Relaxed structures: MgCrPBr

Shear strain was applied to MgCrPBr between [010] and [001]. The strain is the decrease of the right angle between them, in hundredths of a radian. Indices refer to the conventional cell of the ordered crystal (Pmm2). Only the atoms relaxed in the strained cells.

MgCrPBr (Pmm2), spin-polarized, relaxed in PBEsol (VASP):
{"group": "Pmm2", "cell": {"a": 3.823, "b": 4.39, "c": 5.806}, "sites": [["Br", "1c", 0.5, 0, 0.1633], ["Cr", "1d", 0.5, 0.5, 0.9051], ["Mg", "1a", 0, 0, 0.4891], ["P", "1b", 0, 0.5, 0.6787]]}

MgCrPBr (Pmm2), +1.5% shear strain between [010] and [001], spin-polarized, relaxed in PBEsol (VASP):
{"group": "Pm", "cell": {"a": 4.389, "b": 3.823, "c": 5.808, "beta": 90.86}, "sites": [["Br", "1b", 0.9996, 0.5, 0.8366], ["Cr", "1b", 0.5022, 0.5, 0.095], ["Mg", "1a", 0.0008, 0, 0.5109], ["P", "1a", 0.4974, 0, 0.3213]]}

MgCrPBr (Pmm2), +3% shear strain between [010] and [001], spin-polarized, relaxed in PBEsol (VASP):
{"group": "Pm", "cell": {"a": 4.39, "b": 3.823, "c": 5.808, "beta": 91.72}, "sites": [["Br", "1b", 0.9989, 0.5, 0.8365], ["Cr", "1b", 0.5039, 0.5, 0.0952], ["Mg", "1a", 0.0021, 0, 0.5109], ["P", "1a", 0.4951, 0, 0.3212]]}

MgCrPBr (Pmm2), +4.5% shear strain between [010] and [001], spin-polarized, relaxed in PBEsol (VASP):
{"group": "Pm", "cell": {"a": 4.39, "b": 3.823, "c": 5.809, "beta": 92.58}, "sites": [["Br", "1b", 0.9982, 0.5, 0.8363], ["Cr", "1b", 0.5057, 0.5, 0.0954], ["Mg", "1a", 0.0033, 0, 0.511], ["P", "1a", 0.4928, 0, 0.3211]]}
